Relaxed structures: Cmcm CrB(111) on P-3m1 Pr2O2S(01-11)

2 cells of CrB(111) on 1 of Pr2O2S(01-11), with [1-10] along [2-1-10]; the film is strained by −3.2% and −4.0% in the plane and +1.4% along its normal. The learned potential PET-MAD placed the film on the substrate, for up to three pairs of terminations. DFT then relaxed up to 6 Å on each side of the interface, with the rest of the substrate held and the rest of the film rigid, and the same atoms of each slab alone.

The interface (24 B, 24 Cr, 12 O, 12 Pr and 6 S atoms), relaxed in r2SCAN+rVV10:
78
Lattice="3.9969 0 0 1.9985 7.6879 0 0 0 43.2" pbc="T T F"
O 3.994 3.482 6.836
S 3.995 0.071 7.442
Pr 1.994 2.394 7.399
Pr 3.994 5.55 7.818
O 1.998 4.513 8.586
O 1.997 1.885 9.754
Pr 3.994 0.79 10.501
S 3.995 6.246 10.696
Pr 1.998 4.01 10.893
O 3.997 2.922 11.638
O 3.997 0.299 12.9
Pr 3.997 6.911 13.649
S 1.998 4.675 13.814
Pr 3.997 2.439 13.979
O 1.998 1.364 14.729
O 3.997 6.429 15.99
Pr 1.998 5.353 16.74
S 3.997 3.117 16.905
Pr 1.998 0.881 17.07
O 1.998 7.493 17.819
O 1.995 4.875 19.081
Pr 3.996 3.787 19.835
S 1.999 1.547 20.02
Pr 1.995 7.016 20.163
O 3.991 5.952 20.896
O 4.032 3.267 22.131
Pr 2.007 2.202 22.963
S 3.947 0.016 23.222
Pr 4.092 5.417 23.221
O 2.086 4.367 23.801
B 3.451 2.546 25.562
B 2.457 6.415 25.619
Cr 3.427 0.527 25.765
Cr 2.353 4.391 25.754
B 1.407 0.019 26.149
B 4.343 3.853 26.134
Cr 1.45 2.09 26.261
Cr 4.436 5.935 26.297
B 0.461 0.759 27.569
B 3.448 4.6 27.584
Cr 3.379 2.562 27.753
Cr 2.38 6.411 27.79
Cr 2.428 0.253 28.176
Cr 1.424 4.094 28.17
B 1.367 2.028 28.339
B 4.361 5.868 28.352
B 4.431 2.807 29.607
B 3.433 6.653 29.616
Cr 0.377 0.746 29.754
Cr 3.374 4.585 29.76
Cr 2.411 2.288 30.197
Cr 5.409 6.132 30.197
B 2.353 0.226 30.356
B 1.354 4.07 30.356
B 1.418 1.011 31.619
B 4.415 4.855 31.619
Cr 4.357 2.792 31.779
Cr 3.358 6.636 31.779
Cr 3.4 0.494 32.199
Cr 2.401 4.338 32.199
B 2.338 2.273 32.353
B 5.336 6.117 32.353
B 1.405 3.052 33.617
B 4.403 6.896 33.617
Cr 1.337 0.988 33.789
Cr 4.334 4.832 33.789
Cr 3.385 2.53 34.172
Cr 2.386 6.374 34.172
B 3.3 0.482 34.355
B 2.301 4.326 34.355
Cr 1.324 2.998 35.716
Cr 4.322 6.842 35.716
B 2.419 1.232 35.839
B 1.42 5.076 35.839
Cr 0.392 0.699 36.048
Cr 3.389 4.543 36.048
B 3.369 2.523 36.369
B 2.37 6.367 36.369

The slab of P-3m1 Pr2O2S(01-11) alone (12 O, 12 Pr and 6 S atoms), relaxed in r2SCAN+rVV10:
30
Lattice="3.9969 0 0 1.9985 7.6879 0 0 0 30.24" pbc="T T F"
O 3.994 3.482 6.589
S 3.995 0.071 7.195
Pr 1.994 2.394 7.152
Pr 3.994 5.55 7.571
O 1.998 4.513 8.339
O 1.997 1.885 9.507
Pr 3.994 0.79 10.254
S 3.995 6.246 10.449
Pr 1.998 4.01 10.646
O 3.997 2.922 11.391
O 3.997 0.299 12.653
Pr 3.997 6.911 13.402
S 1.998 4.675 13.567
Pr 3.997 2.439 13.732
O 1.998 1.364 14.482
O 3.997 6.429 15.743
Pr 1.998 5.353 16.493
S 3.997 3.117 16.658
Pr 1.998 0.881 16.823
O 1.998 7.493 17.572
O 1.999 4.888 18.837
Pr 3.997 3.803 19.555
S 1.999 1.561 19.743
Pr 1.999 7.013 19.957
O 3.998 5.928 20.692
O 3.997 3.265 21.836
Pr 1.999 2.225 22.589
S 3.998 0.028 22.959
Pr 3.998 5.37 23
O 1.999 4.303 23.596

The strained slab of Cmcm CrB(111) alone (24 B and 24 Cr atoms), relaxed in r2SCAN+rVV10:
48
Lattice="3.9969 0 0 1.9985 7.6879 0 0 0 24" pbc="T T F"
B 3.373 2.516 6.572
B 2.374 6.36 6.572
Cr 3.342 0.499 6.938
Cr 2.342 4.343 6.938
B 4.327 3.82 7.041
B 3.327 7.664 7.04
Cr 1.409 2.053 7.237
Cr 4.407 5.897 7.237
B 0.466 0.73 8.6
B 3.464 4.574 8.6
Cr 3.37 2.53 8.802
Cr 2.371 6.375 8.802
Cr 2.428 0.225 9.158
Cr 1.429 4.069 9.158
B 1.36 2.002 9.351
B 4.357 5.846 9.351
B 4.424 2.78 10.618
B 3.425 6.624 10.618
Cr 0.367 0.709 10.759
Cr 3.365 4.553 10.759
Cr 2.401 2.261 11.211
Cr 5.399 6.105 11.211
B 2.344 0.198 11.37
B 1.344 4.042 11.37
B 1.408 0.984 12.633
B 4.406 4.827 12.633
Cr 4.347 2.764 12.793
Cr 3.348 6.608 12.793
Cr 3.39 0.467 13.213
Cr 2.391 4.311 13.213
B 2.328 2.246 13.367
B 5.326 6.09 13.367
B 1.395 3.025 14.631
B 4.393 6.868 14.631
Cr 1.327 0.961 14.803
Cr 4.324 4.805 14.803
Cr 3.376 2.502 15.185
Cr 2.376 6.346 15.185
B 3.29 0.455 15.369
B 2.291 4.299 15.369
Cr 1.314 2.97 16.73
Cr 4.312 6.814 16.73
B 2.409 1.205 16.852
B 1.41 5.049 16.852
Cr 0.382 0.671 17.062
Cr 3.379 4.515 17.062
B 3.359 2.495 17.383
B 2.36 6.339 17.383
